Relaxed structures from a DFT study of C on B's site in Al7BN8 (Cm)

They can include metastable forms and reference structures, such as a clean host or a free molecule. Learned potentials proposed many of the starting structures, and made any amorphous part.

A periodic cell (Al105B14CN120, atomic moments summing to 0.6 μB), relaxed in r2SCAN:
240
Lattice="9.7746 -9.1373 5.2844 -9.7746 -9.1373 -5.2844 4.8652 -9.1373 -10.5552" pbc="T T T"
N -1.677 -16.34 -13.38
Al 0.068 -22.852 -13.139
Al 0.059 -19.754 -13.12
Al -4.722 -16.745 -13.138
Al 0.047 -13.68 -13.139
N -1.907 -19.687 -12.98
N 0.797 -21.304 -12.294
N 0.616 -18.212 -12.311
N -4.212 -15.215 -12.268
N 0.868 -15.184 -12.29
Al -2.365 -15.102 -12.305
C -2.557 -18.668 -12.066
N 2.967 -21.317 -10.682
N -1.954 -18.377 -10.715
N 2.983 -15.221 -10.67
N -1.913 -12.161 -10.674
Al -0.017 -18.272 -10.595
N 3.113 -18.267 -10.55
Al -4.885 -15.224 -10.564
N -1.754 -15.22 -10.557
Al 0.125 -15.22 -10.558
Al -0.014 -12.173 -10.565
N 3.138 -24.364 -10.535
Al 0.12 -21.328 -10.531
N 3.134 -12.176 -10.537
N 0.594 -19.763 -9.654
Al 2.482 -19.759 -9.656
N 0.582 -16.782 -9.657
Al 2.477 -16.779 -9.657
N -4.278 -16.738 -9.652
Al -2.406 -16.716 -9.691
Al -2.39 -13.728 -9.655
Al 2.486 -13.667 -9.651
Al 2.487 -10.686 -9.654
N 5.515 -25.914 -9.644
Al 2.497 -22.876 -9.645
N 5.501 -22.815 -9.637
N 5.484 -19.814 -9.642
N 5.49 -16.725 -9.639
N -4.273 -13.726 -9.641
N 0.605 -13.675 -9.644
N 5.493 -13.727 -9.633
N 0.611 -10.681 -9.64
N 5.487 -10.628 -9.618
Al 4.965 -22.847 -7.858
Al 0.077 -19.81 -7.864
Al 4.947 -19.776 -7.862
Al 9.834 -19.796 -7.856
Al 4.945 -16.764 -7.863
Al 0.06 -16.742 -7.874
Al 9.84 -16.734 -7.854
Al -4.809 -13.685 -7.863
Al 0.066 -13.716 -7.868
Al 4.942 -13.716 -7.859
Al -4.81 -10.664 -7.862
Al 4.923 -10.727 -7.856
Al 0.071 -10.645 -7.864
N 3.048 -22.968 -7.8
N 7.906 -22.573 -7.781
N 7.918 -19.871 -7.805
N 3.027 -19.668 -7.811
N 3.026 -16.876 -7.814
N -1.856 -16.64 -7.836
N 7.921 -16.616 -7.798
N -1.851 -13.829 -7.807
N 7.925 -13.849 -7.798
N 3.028 -13.582 -7.805
N -6.728 -10.776 -7.803
N 3.028 -10.789 -7.803
N -1.844 -10.531 -7.804
N 3.099 -7.509 -7.792
N 0.665 -21.32 -6.997
Al 2.507 -21.319 -6.983
N 5.694 -21.298 -7.016
B 7.342 -21.278 -7.015
N 10.429 -21.304 -6.993
N 0.816 -18.273 -7.025
B 2.447 -18.274 -7.007
N 5.536 -18.267 -6.994
Al 7.378 -18.255 -6.977
N 10.593 -18.265 -7.011
N -4.065 -15.226 -7.025
B -2.438 -15.222 -7.013
N 0.648 -15.232 -7.007
Al 2.489 -15.232 -6.992
N 5.704 -15.238 -7.014
B 7.339 -15.246 -6.998
N 10.43 -15.224 -6.988
B -7.314 -12.164 -7.001
N -4.227 -12.175 -6.993
Al -2.386 -12.177 -6.989
N 0.814 -12.183 -7.019
B 2.441 -12.188 -7
N 5.53 -12.215 -6.982
N -4.057 -9.136 -7.023
B -2.426 -9.138 -7.001
N 0.668 -9.136 -6.998
Al 2.505 -9.136 -6.986
Al 7.362 -12.263 -6.943
N 5.767 -9.246 -6.95
N 2.977 -18.273 -5.41
N 12.757 -18.271 -5.396
N -1.909 -15.23 -5.415
N 7.872 -15.24 -5.395
N -6.79 -12.159 -5.379
N 2.97 -12.182 -5.409
N -1.888 -9.146 -5.409
N 2.992 -6.089 -5.395
N 3.141 -21.314 -5.256
Al 5.02 -21.311 -5.259
Al 0.131 -18.273 -5.264
Al 4.877 -18.273 -5.279
N 8.025 -18.267 -5.253
Al 9.903 -18.268 -5.253
Al -0.009 -15.229 -5.289
N 3.131 -15.228 -5.269
Al 5.009 -15.235 -5.257
Al 9.775 -15.234 -5.27
Al -4.892 -12.174 -5.277
N -1.758 -12.177 -5.259
Al 0.119 -12.179 -5.263
Al 4.864 -12.202 -5.267
N -6.624 -9.112 -5.252
Al -4.743 -9.119 -5.262
Al 0.005 -9.139 -5.282
N 3.128 -9.143 -5.253
Al 0.15 -6.084 -5.262
N 8.015 -12.216 -5.233
Al 4.985 -9.166 -5.208
N 0.617 -19.819 -4.362
Al 2.499 -19.824 -4.368
N 5.498 -19.765 -4.355
Al 7.381 -19.756 -4.363
Al -2.386 -16.782 -4.372
N 5.5 -16.779 -4.359
Al 7.38 -16.786 -4.359
N 0.613 -16.724 -4.368
Al 2.495 -16.719 -4.377
Al 12.291 -16.72 -4.351
N -4.27 -13.675 -4.364
Al -2.39 -13.672 -4.376
N 0.602 -13.729 -4.371
Al 2.484 -13.736 -4.385
N 5.502 -13.691 -4.356
N 10.39 -13.734 -4.352
Al -2.397 -10.686 -4.369
Al -7.28 -10.587 -4.355
N 0.611 -10.636 -4.357
Al 2.486 -10.634 -4.363
N -4.192 -7.581 -4.419
Al -2.346 -7.578 -4.388
N 0.622 -7.638 -4.363
Al 2.499 -7.642 -4.367
Al -7.235 -7.546 -4.439
N 0.633 -4.537 -4.36
Al 2.51 -4.528 -4.363
N 10.404 -16.726 -4.348
Al 7.381 -13.706 -4.346
Al 7.361 -10.762 -4.311
N -4.293 -10.676 -4.347
N 5.488 -10.713 -4.334
Al -4.778 -7.516 -2.654
Al 0.083 -16.757 -2.587
Al 9.853 -16.763 -2.575
Al 4.963 -16.735 -2.581
N 3.04 -13.804 -2.561
Al 0.07 -13.687 -2.589
Al 4.956 -13.716 -2.58
Al 9.858 -13.7 -2.571
Al 0.068 -10.663 -2.579
Al 4.951 -10.657 -2.557
Al 0.085 -7.593 -2.583
Al 4.965 -7.624 -2.58
Al 0.092 -4.569 -2.583
N -1.835 -16.871 -2.529
N 7.936 -16.875 -2.517
N 3.046 -16.623 -2.543
N -1.849 -13.572 -2.529
N 7.938 -13.586 -2.51
N -1.855 -10.772 -2.524
N 7.934 -10.796 -2.501
N 3.039 -10.528 -2.522
N 3.049 -7.732 -2.526
N -1.823 -7.476 -2.531
N -1.816 -4.675 -2.526
N 3.05 -4.431 -2.513
N 0.82 -15.217 -1.756
N 0.673 -18.267 -1.717
Al 2.515 -18.26 -1.702
Al -2.368 -15.226 -1.705
B 2.466 -15.195 -1.748
N 5.556 -15.222 -1.725
Al 7.393 -15.23 -1.696
N 10.621 -15.235 -1.735
B 12.254 -15.228 -1.71
B -2.429 -12.173 -1.724
N 0.658 -12.176 -1.721
Al 2.5 -12.178 -1.71
N 5.716 -12.188 -1.728
B 7.347 -12.193 -1.699
Al -2.395 -9.108 -1.723
N 0.829 -9.13 -1.741
B 2.459 -9.133 -1.719
N 5.549 -9.137 -1.716
Al 7.39 -9.138 -1.705
B -2.409 -6.061 -1.718
N 0.674 -6.083 -1.717
Al 2.513 -6.084 -1.705
Al -2.372 -3.036 -1.71
N 0.837 -3.033 -1.734
N 2.988 -15.176 -0.236
N 7.876 -12.184 -0.112
N 2.99 -9.127 -0.127
Al 0.016 -18.266 0
Al 0.151 -15.224 0.014
Al 4.887 -15.227 -0.005
N 8.054 -15.215 0.02
Al 0.008 -12.181 0
N 3.142 -12.166 0.013
Al 5.018 -12.18 0.027
Al 9.777 -12.182 0.005
Al 0.13 -9.131 0.013
Al 4.889 -9.133 0.002
N 8.028 -9.133 0.019
Al 0.011 -6.087 -0.001
N 3.146 -6.084 0.022
Al 5.023 -6.088 0.022
Al 0.145 -3.041 0.021
Al 2.525 -13.667 0.91
N 5.503 -13.729 0.923
Al 7.388 -13.74 0.921
Al 2.503 -10.68 0.91
N 5.511 -10.629 0.92
Al 7.391 -10.624 0.914
Al 2.506 -7.578 0.911
N 5.507 -7.635 0.921
Al 2.507 -4.595 0.914
Al 9.857 -10.639 2.702
N 7.941 -10.525 2.758
B 7.357 -9.13 3.559

A periodic cell (Al42B5CN48, charge +1), relaxed in r2SCAN:
96
Lattice="9.7657 0 0.0055 4.8829 -9.1373 0.0027 -0.0177 0 -10.5579" pbc="T T T"
Al 4.882 -9.136 -10.551
N 8.036 -9.136 -10.533
Al 9.913 -9.136 -10.525
Al 5.026 -6.09 -10.526
Al 9.776 -6.087 -10.543
N 12.914 -6.091 -10.519
Al 4.893 -3.047 -10.545
N 8.029 -3.043 -10.522
Al 9.907 -3.046 -10.523
Al 2.5 -1.473 -9.654
Al 7.386 -7.66 -9.65
N 5.514 -7.643 -9.625
N 10.382 -7.588 -9.612
Al 12.273 -7.58 -9.631
Al 2.511 -4.599 -9.638
N 10.397 -4.591 -9.624
N 5.513 -4.544 -9.626
Al 7.393 -4.537 -9.635
Al 7.39 -1.555 -9.634
N 5.499 -1.547 -9.615
N 10.396 -1.494 -9.622
Al 4.987 -7.589 -7.856
Al 4.979 -4.575 -7.85
Al 9.868 -1.547 -7.854
Al 9.875 -7.633 -7.836
N 12.837 -7.49 -7.783
N 3.062 -4.677 -7.791
Al 9.862 -4.559 -7.849
N 7.945 -4.459 -7.789
N 7.953 -1.645 -7.785
Al 4.992 -1.501 -7.837
N 7.914 -7.829 -7.739
N 3.031 -1.305 -7.743
C 7.37 -9.136 -6.988
N 10.461 -9.135 -6.979
Al 12.296 -9.136 -6.972
N 5.563 -6.09 -6.98
Al 7.396 -6.087 -6.953
N 10.607 -6.093 -6.999
B 12.241 -6.089 -6.973
Al 2.514 -3.047 -6.956
N 5.725 -3.042 -7
B 7.359 -3.044 -6.973
N 10.446 -3.046 -6.978
N 0.944 -0.001 -7
N 7.872 -9.135 -5.493
N 12.762 -6.089 -5.388
N 7.88 -3.045 -5.389
N 12.94 -9.136 -5.253
Al 4.896 -6.088 -5.261
Al 9.779 -3.049 -5.262
Al 4.921 0 -5.28
N 8.046 -6.088 -5.244
Al 9.923 -6.086 -5.238
N 3.162 -3.048 -5.246
Al 5.039 -3.047 -5.24
Al 0.162 -0.001 -5.232
N 5.525 -7.588 -4.351
Al 7.396 -7.563 -4.358
N 10.397 -7.645 -4.351
Al 12.286 -7.649 -4.352
Al 2.515 -1.571 -4.362
N 5.513 -1.489 -4.353
Al 7.401 -1.486 -4.355
N 5.519 -4.595 -4.344
Al 7.4 -4.599 -4.347
Al 2.517 -4.536 -4.349
N 10.402 -4.539 -4.34
N 10.408 -1.55 -4.347
Al 4.984 -7.625 -2.567
Al 9.871 -7.604 -2.566
Al 4.983 -4.552 -2.562
Al 9.866 -4.582 -2.559
Al 4.986 -1.53 -2.569
Al 9.865 -1.511 -2.563
N 12.832 -7.739 -2.511
N 7.953 -7.497 -2.523
N 7.947 -4.701 -2.503
N 3.064 -4.433 -2.505
N 3.068 -1.637 -2.526
N 7.948 -1.396 -2.513
Al 7.409 -9.135 -1.7
B 12.245 -9.135 -1.71
N 5.735 -6.091 -1.725
B 7.358 -6.086 -1.714
N 10.454 -6.094 -1.699
Al 12.295 -6.091 -1.688
B 2.475 -3.049 -1.715
N 5.571 -3.04 -1.702
Al 7.41 -3.045 -1.691
N 10.618 -3.043 -1.722
N 0.687 0.001 -1.707
N 5.736 0.001 -1.725
N 12.767 -9.136 -0.107
N 7.894 -6.099 -0.099
N 3.011 -3.037 -0.101

A periodic cell (Al42B5CN48, charge +1), relaxed in r2SCAN:
96
Lattice="9.7657 0 0.0055 4.8829 -9.1373 0.0027 -0.0177 0 -10.5579" pbc="T T T"
Al 4.989 -6.08 -10.547
Al 9.754 -6.089 -10.544
N 12.882 -6.095 -10.519
Al 4.867 -3.051 -10.546
N 7.998 -3.05 -10.522
Al 9.871 -3.067 -10.543
Al 4.998 -0.003 -10.541
N 5.476 -7.64 -9.655
Al 7.337 -7.644 -9.734
Al 2.454 -1.496 -9.745
N 10.357 -1.504 -9.654
N 10.348 -7.598 -9.611
Al 12.238 -7.588 -9.648
Al 2.476 -4.607 -9.637
N 10.365 -4.597 -9.621
N 5.48 -4.546 -9.627
Al 7.358 -4.539 -9.63
Al 7.349 -1.56 -9.648
N 5.461 -1.543 -9.613
Al 4.918 -7.56 -7.899
Al 4.942 -4.569 -7.854
Al 9.823 -4.574 -7.851
Al 9.799 -1.585 -7.897
N 7.845 -7.892 -7.798
Al 9.86 -7.656 -7.832
N 12.788 -7.499 -7.796
N 3.025 -4.667 -7.794
N 7.909 -4.477 -7.789
N 7.902 -1.649 -7.797
Al 4.971 -1.484 -7.835
N 2.962 -1.26 -7.811
C 2.35 -0.003 -7.392
N 0.928 -0.005 -7.12
N 5.524 -6.097 -6.998
N 10.569 -6.102 -7.005
B 12.212 -6.093 -6.972
B 7.325 -3.05 -6.971
N 5.682 -3.035 -7.008
N 10.408 -3.046 -6.993
Al 7.374 -0.004 -6.957
Al 7.348 -6.099 -6.944
Al 2.468 -3.043 -6.945
N 5.525 -0.002 -6.934
N 12.749 -6.087 -5.408
N 7.866 -3.055 -5.409
Al 4.879 -6.087 -5.27
Al 9.761 -3.055 -5.265
N 3.147 -3.035 -5.251
N 8.095 -0.001 -5.272
Al 5.11 -9.136 -5.244
N 8.029 -6.113 -5.25
Al 9.91 -6.107 -5.233
Al 5.027 -3.04 -5.235
Al 4.874 -0.003 -5.185
N 3.046 -0.007 -5.07
Al 12.302 -7.651 -4.359
N 5.514 -7.572 -4.357
N 5.504 -4.598 -4.352
Al 7.386 -4.608 -4.363
Al 2.503 -4.538 -4.362
N 10.387 -4.547 -4.354
N 10.393 -1.565 -4.357
Al 7.417 -1.488 -4.364
Al 7.403 -7.578 -4.292
N 10.434 -7.63 -4.332
Al 2.515 -1.571 -4.294
N 5.548 -1.515 -4.331
Al 4.962 -7.623 -2.578
Al 9.858 -7.595 -2.568
Al 4.964 -4.559 -2.572
Al 9.848 -4.587 -2.572
Al 4.974 -1.547 -2.565
Al 9.848 -1.517 -2.576
N 12.818 -7.748 -2.508
N 7.933 -7.449 -2.464
N 7.929 -4.695 -2.517
N 3.046 -4.45 -2.517
N 3.05 -1.697 -2.468
N 7.938 -1.4 -2.511
N 5.717 -6.09 -1.734
B 7.353 -6.095 -1.713
N 10.439 -6.09 -1.694
Al 12.277 -6.096 -1.696
B 2.464 -3.051 -1.72
N 5.555 -3.055 -1.696
N 10.594 -3.052 -1.73
Al 7.392 -3.05 -1.699
N 0.672 -0.001 -1.726
Al 2.513 -0.005 -1.733
N 5.711 0 -1.729
B 7.343 -0.005 -1.724
N 7.875 -6.08 -0.091
N 2.989 -3.064 -0.097
N 7.854 -0.008 -0.114
N 8.024 -9.136 0.004
Al 9.748 -0.001 -0.018

A periodic cell (Al42B5CN48, charge -1), relaxed in r2SCAN:
96
Lattice="9.7657 0 0.0055 4.8829 -9.1373 0.0027 -0.0177 0 -10.5579" pbc="T T T"
Al 5.037 -6.094 -10.516
Al 9.775 -6.111 -10.532
N 12.932 -6.078 -10.515
Al 4.86 -3.054 -10.511
Al 9.912 -3.058 -10.509
N 8.028 -3.048 -10.511
Al 0.032 -0.025 -10.529
N 3.146 -0.03 -10.503
Al 5.026 0 -10.513
Al 7.423 -7.587 -9.696
N 10.482 -7.605 -9.672
N 5.529 -7.656 -9.615
Al 12.331 -7.597 -9.634
Al 2.525 -4.57 -9.595
N 5.526 -4.556 -9.612
Al 7.416 -4.563 -9.61
N 10.386 -4.608 -9.611
Al 7.373 -1.561 -9.614
N 5.482 -1.542 -9.602
N 10.401 -1.514 -9.59
Al 2.537 -1.567 -9.536
N 8.151 -7.115 -8.132
Al 9.881 -7.548 -7.909
Al 5.032 -7.593 -7.826
N 12.879 -7.568 -7.776
Al 9.845 -4.59 -7.831
Al 4.949 -4.547 -7.841
N 7.936 -1.613 -7.771
Al 9.836 -1.577 -7.831
Al 4.865 -1.53 -7.829
N 3.059 -4.887 -7.74
N 7.933 -4.298 -7.747
N 2.981 -0.915 -7.679
Al 2.585 -3.159 -7.124
N 10.401 -9.112 -7.006
N 5.578 -6.069 -6.965
N 10.662 -6.105 -6.974
B 12.265 -6.137 -6.962
Al 7.42 -5.957 -7.003
N 10.486 -3.059 -6.989
N 5.742 -3.016 -6.981
B 7.372 -3.009 -6.992
Al 7.367 -0.004 -6.968
N 0.866 -0.046 -6.885
C 2.304 -0.295 -6.718
N 7.897 -3.026 -5.365
N 2.921 -0.052 -5.382
Al 4.902 -6.096 -5.259
N 8.027 -6.091 -5.252
Al 9.908 -6.106 -5.257
N 12.78 -6.135 -5.348
N 3.149 -3.058 -5.312
Al 5.027 -3.05 -5.254
Al 9.797 -3.059 -5.275
Al 4.886 -0.005 -5.295
Al 0.078 -0.013 -5.163
N 7.995 -0.014 -5.223
Al 7.369 -7.569 -4.355
Al 2.517 -4.561 -4.393
Al 7.399 -4.586 -4.364
N 10.401 -4.558 -4.351
N 10.369 -7.657 -4.345
Al 12.258 -7.659 -4.326
N 5.5 -7.596 -4.325
N 5.516 -4.591 -4.343
Al 2.488 -1.63 -4.334
N 10.383 -1.567 -4.319
N 5.485 -1.497 -4.346
Al 7.371 -1.508 -4.335
Al 9.853 -7.617 -2.559
Al 4.967 -4.559 -2.565
Al 9.856 -4.591 -2.571
N 3.054 -4.461 -2.55
Al 4.97 -1.544 -2.557
N 12.822 -7.756 -2.491
Al 4.974 -7.629 -2.541
N 7.942 -7.528 -2.535
N 7.937 -4.688 -2.537
N 3.056 -1.67 -2.527
Al 9.844 -1.532 -2.54
N 7.931 -1.405 -2.499
N 5.724 -6.089 -1.731
B 7.368 -6.063 -1.722
N 10.45 -6.099 -1.709
Al 12.291 -6.093 -1.677
B 2.478 -3.072 -1.716
N 5.559 -3.053 -1.686
Al 7.401 -3.06 -1.677
N 10.594 -3.061 -1.724
N 0.685 -0.015 -1.699
Al 2.528 -0.032 -1.68
N 5.726 -0.015 -1.719
B 7.364 -0.012 -1.689
N 7.887 -6.071 -0.226
N 2.988 -3.071 -0.205
N 7.916 -0.028 -0.112

A periodic cell (Al42B5CN48, charge -1), relaxed in r2SCAN:
96
Lattice="9.7657 0 0.0055 4.8829 -9.1373 0.0027 -0.0177 0 -10.5579" pbc="T T T"
N 8.016 -9.127 -10.516
Al 5.029 -6.089 -10.534
Al 9.699 -6.127 -10.499
N 12.923 -6.096 -10.53
Al 4.879 -3.061 -10.548
N 8.014 -3.081 -10.523
Al 9.884 -3.068 -10.509
Al 0.01 -0.014 -10.537
Al 5.028 -0.015 -10.539
N 10.486 -7.627 -9.706
Al 12.316 -7.608 -9.658
Al 7.407 -7.541 -9.735
N 5.533 -1.559 -9.669
Al 2.502 -1.539 -9.664
N 5.524 -7.652 -9.61
Al 2.487 -4.618 -9.627
N 5.512 -4.557 -9.621
Al 7.418 -4.612 -9.592
N 10.368 -4.609 -9.617
Al 7.397 -1.57 -9.641
N 10.374 -1.506 -9.607
N 8.291 -6.735 -8.378
Al 9.88 -7.5 -7.956
N 3.121 -1.78 -7.985
Al 9.754 -4.621 -7.853
Al 4.917 -1.537 -7.907
Al 4.971 -7.605 -7.837
N 12.83 -7.521 -7.787
N 3.053 -4.783 -7.775
Al 4.961 -4.562 -7.847
N 7.918 -1.571 -7.784
Al 9.841 -1.566 -7.824
N 7.867 -4.233 -7.723
N 10.318 -9.087 -7.053
Al 12.197 -9.111 -6.982
N 5.56 -6.096 -6.983
N 10.658 -6.079 -6.982
B 12.24 -6.085 -6.983
Al 7.398 -5.944 -7.038
Al 2.479 -3.146 -7.006
N 10.396 -3.089 -6.973
N 5.694 -3.007 -6.996
B 7.318 -2.982 -6.987
N 0.792 -0.031 -6.841
C 7.105 -8.946 -6.707
N 12.749 -6.109 -5.363
N 7.834 -3.005 -5.36
N 2.829 -0.028 -5.364
Al 9.685 -9.124 -5.328
Al 4.865 -6.091 -5.273
N 7.996 -6.092 -5.288
Al 9.882 -6.097 -5.27
Al 9.726 -3.063 -5.263
Al 4.963 -3.034 -5.27
N 12.811 -9.134 -5.231
N 3.086 -3.064 -5.25
Al 0.01 -0.026 -5.139
N 10.325 -7.651 -4.366
Al 7.319 -7.544 -4.353
Al 2.47 -4.561 -4.36
N 5.474 -4.582 -4.371
Al 7.355 -4.577 -4.395
N 5.419 -1.473 -4.371
N 5.448 -7.591 -4.333
Al 12.208 -7.639 -4.345
N 10.356 -4.561 -4.344
Al 2.42 -1.614 -4.324
N 10.318 -1.576 -4.304
Al 7.31 -1.489 -4.342
Al 4.922 -7.624 -2.553
Al 9.819 -7.607 -2.573
N 7.906 -7.514 -2.564
N 7.9 -4.68 -2.578
Al 4.928 -4.56 -2.59
Al 9.817 -4.595 -2.564
Al 4.928 -1.54 -2.575
N 12.776 -7.751 -2.51
N 3.016 -4.462 -2.53
N 3.015 -1.665 -2.511
Al 9.806 -1.531 -2.528
N 7.891 -1.403 -2.506
N 5.676 -6.087 -1.763
B 7.326 -6.051 -1.772
N 10.406 -6.101 -1.694
Al 12.247 -6.1 -1.677
B 2.452 -3.078 -1.705
N 5.532 -3.056 -1.726
Al 7.372 -3.069 -1.686
N 10.572 -3.061 -1.716
N 0.658 -0.002 -1.707
Al 2.502 -0.003 -1.7
N 5.697 -0.011 -1.749
B 7.334 -0.018 -1.712
N 7.829 -6.059 -0.314
N 2.985 -3.082 -0.172
N 7.91 -0.025 -0.134

A periodic cell (Al42B5CN48, atomic moments summing to 0.6 μB), relaxed in r2SCAN:
96
Lattice="9.7657 0 0.0055 4.8829 -9.1373 0.0027 -0.0177 0 -10.5579" pbc="T T T"
Al 9.862 -3.061 -10.551
Al 4.985 0.001 -10.552
N 12.872 -6.091 -10.529
N 7.989 -3.046 -10.531
N 5.461 -7.634 -9.676
Al 7.333 -7.641 -9.74
Al 12.227 -7.584 -9.656
Al 7.342 -1.554 -9.658
Al 2.45 -1.496 -9.743
N 10.344 -1.501 -9.672
N 10.345 -7.597 -9.624
Al 2.468 -4.603 -9.643
N 10.354 -4.594 -9.629
N 5.472 -4.543 -9.633
Al 7.351 -4.536 -9.64
N 5.46 -1.539 -9.626
N 7.853 -7.827 -7.88
Al 4.908 -7.577 -7.91
Al 4.934 -4.572 -7.859
Al 9.817 -4.564 -7.855
Al 9.79 -1.56 -7.906
N 2.972 -1.311 -7.88
Al 9.822 -7.654 -7.842
N 12.773 -7.491 -7.808
N 3.015 -4.664 -7.801
N 7.9 -4.475 -7.798
N 7.889 -1.648 -7.811
Al 4.94 -1.482 -7.844
C 2.303 -0.002 -7.565
N 0.89 0.001 -7.144
N 5.523 -6.102 -7.013
Al 7.356 -6.132 -6.967
N 10.563 -6.097 -7.018
B 12.203 -6.085 -6.989
B 7.321 -3.054 -6.991
Al 2.473 -3.007 -6.968
N 5.68 -3.038 -7.021
N 10.405 -3.034 -7.009
Al 7.363 0 -6.963
N 5.507 0.001 -6.935
N 12.751 -6.084 -5.421
N 7.868 -3.054 -5.424
Al 4.881 -6.085 -5.286
N 8.023 -6.106 -5.256
Al 9.763 -3.052 -5.282
N 3.14 -3.031 -5.258
Al 0.273 0.001 -5.275
N 8.111 0 -5.285
Al 9.905 -6.106 -5.247
Al 5.022 -3.031 -5.249
Al 4.859 0.001 -5.17
N 3.082 0 -4.874
Al 12.313 -7.651 -4.375
N 5.505 -7.562 -4.36
N 5.503 -4.591 -4.369
Al 7.385 -4.599 -4.375
Al 2.502 -4.54 -4.378
N 10.386 -4.546 -4.366
N 10.388 -1.573 -4.358
Al 7.43 -1.486 -4.378
Al 7.397 -7.558 -4.268
N 10.449 -7.617 -4.338
Al 2.513 -1.579 -4.271
N 5.567 -1.519 -4.341
Al 4.961 -7.618 -2.587
Al 9.849 -7.59 -2.58
Al 4.964 -4.556 -2.586
Al 9.846 -4.579 -2.583
Al 4.965 -1.546 -2.582
Al 9.845 -1.518 -2.584
N 12.816 -7.748 -2.515
N 7.931 -4.674 -2.531
N 3.049 -4.463 -2.534
N 3.044 -1.728 -2.451
N 7.935 -1.391 -2.517
N 7.927 -7.41 -2.448
Al 2.52 -0.001 -1.764
N 5.558 -9.136 -1.741
N 10.586 -9.136 -1.74
N 5.707 -6.081 -1.738
B 7.354 -6.087 -1.706
N 10.435 -6.084 -1.704
Al 12.272 -6.096 -1.709
B 2.471 -3.052 -1.708
N 5.551 -3.051 -1.706
N 10.59 -3.053 -1.734
Al 7.388 -3.042 -1.711
B 7.339 -0.001 -1.733
N 7.865 -6.066 -0.111
N 2.981 -3.072 -0.113
N 7.852 -0.001 -0.124
Al 4.997 -6.075 0.002
Al 9.762 -6.09 0.004
Al 4.877 -3.047 0.002
N 3.131 0 -0.025
Al 9.75 0.001 -0.033

A periodic cell (Al42B5CN48, charge +1), relaxed in r2SCAN:
96
Lattice="9.7657 0 0.0055 4.8829 -9.1373 0.0027 -0.0177 0 -10.5579" pbc="T T T"
Al 5.019 -6.069 -10.553
N 8.015 -9.101 -10.538
Al 9.898 -9.102 -10.546
N 12.915 -6.065 -10.548
N 8.004 -3.013 -10.549
Al 9.878 -3.035 -10.546
N 5.51 -7.632 -9.654
N 10.45 -7.567 -9.692
Al 12.302 -7.569 -9.668
Al 7.402 -7.544 -9.717
Al 2.482 -4.594 -9.656
Al 7.388 -4.517 -9.662
Al 7.352 -1.528 -9.665
Al 2.462 -1.441 -9.676
N 10.361 -4.581 -9.644
N 5.507 -4.526 -9.648
N 5.45 -1.524 -9.626
N 10.368 -1.48 -9.637
N 8.071 -7.275 -8.065
Al 5.027 -7.564 -7.881
Al 9.858 -7.517 -7.936
Al 4.975 -4.557 -7.874
Al 9.814 -4.559 -7.87
Al 9.792 -1.581 -7.893
N 12.87 -7.481 -7.805
N 3.065 -4.679 -7.819
N 7.902 -4.305 -7.794
N 7.904 -1.585 -7.815
Al 4.98 -1.465 -7.842
N 2.963 -1.326 -7.675
N 10.405 -9.061 -7.037
Al 12.254 -9.085 -7.005
N 5.559 -6.066 -6.992
N 10.651 -6.052 -7.02
B 12.241 -6.071 -6.986
Al 7.406 -5.974 -7.032
N 5.68 -3.004 -7.019
B 7.338 -3.007 -7.019
N 10.416 -3.044 -6.996
N 0.948 -0.105 -6.958
Al 2.472 -3.135 -6.947
C 2.321 -0.41 -6.779
N 2.928 -0.087 -5.535
N 12.757 -6.084 -5.393
N 7.85 -3.017 -5.407
Al 9.783 -9.13 -5.327
N 12.889 -9.125 -5.275
Al 4.883 -6.073 -5.286
N 8.022 -6.076 -5.29
Al 9.901 -6.08 -5.285
Al 5.011 -3.039 -5.261
Al 9.742 -3.044 -5.278
Al 4.975 -9.135 -5.202
N 3.129 -3.058 -5.248
N 5.498 -7.583 -4.378
N 10.357 -7.643 -4.39
Al 12.25 -7.634 -4.373
Al 7.358 -7.542 -4.401
Al 2.493 -4.551 -4.352
N 5.496 -4.58 -4.365
Al 7.377 -4.583 -4.387
N 10.38 -4.535 -4.37
N 5.471 -1.474 -4.378
Al 7.361 -1.478 -4.376
Al 2.472 -1.631 -4.305
N 10.376 -1.547 -4.349
Al 4.963 -7.604 -2.586
Al 9.84 -7.594 -2.6
N 7.933 -7.512 -2.588
N 7.92 -4.664 -2.558
Al 9.837 -4.569 -2.592
Al 4.957 -4.534 -2.584
Al 4.964 -1.513 -2.582
Al 9.827 -1.499 -2.567
N 12.809 -7.725 -2.539
N 3.039 -4.42 -2.515
N 3.046 -1.637 -2.513
N 7.917 -1.379 -2.541
N 5.711 -6.066 -1.762
N 5.551 -9.121 -1.729
Al 7.393 -9.113 -1.715
N 10.597 -9.121 -1.75
B 12.225 -9.124 -1.731
N 10.434 -6.079 -1.744
Al 12.272 -6.082 -1.706
B 7.341 -6.018 -1.745
B 2.449 -3.042 -1.718
N 5.543 -3.023 -1.718
Al 7.383 -3.026 -1.717
N 10.592 -3.032 -1.739
N 7.873 -6.035 -0.236
N 12.765 -9.131 -0.141
N 2.98 -3.02 -0.098
Al 4.89 -9.12 -0.016
Al 9.777 -6.082 -0.023
Al 4.883 -3.032 -0.001
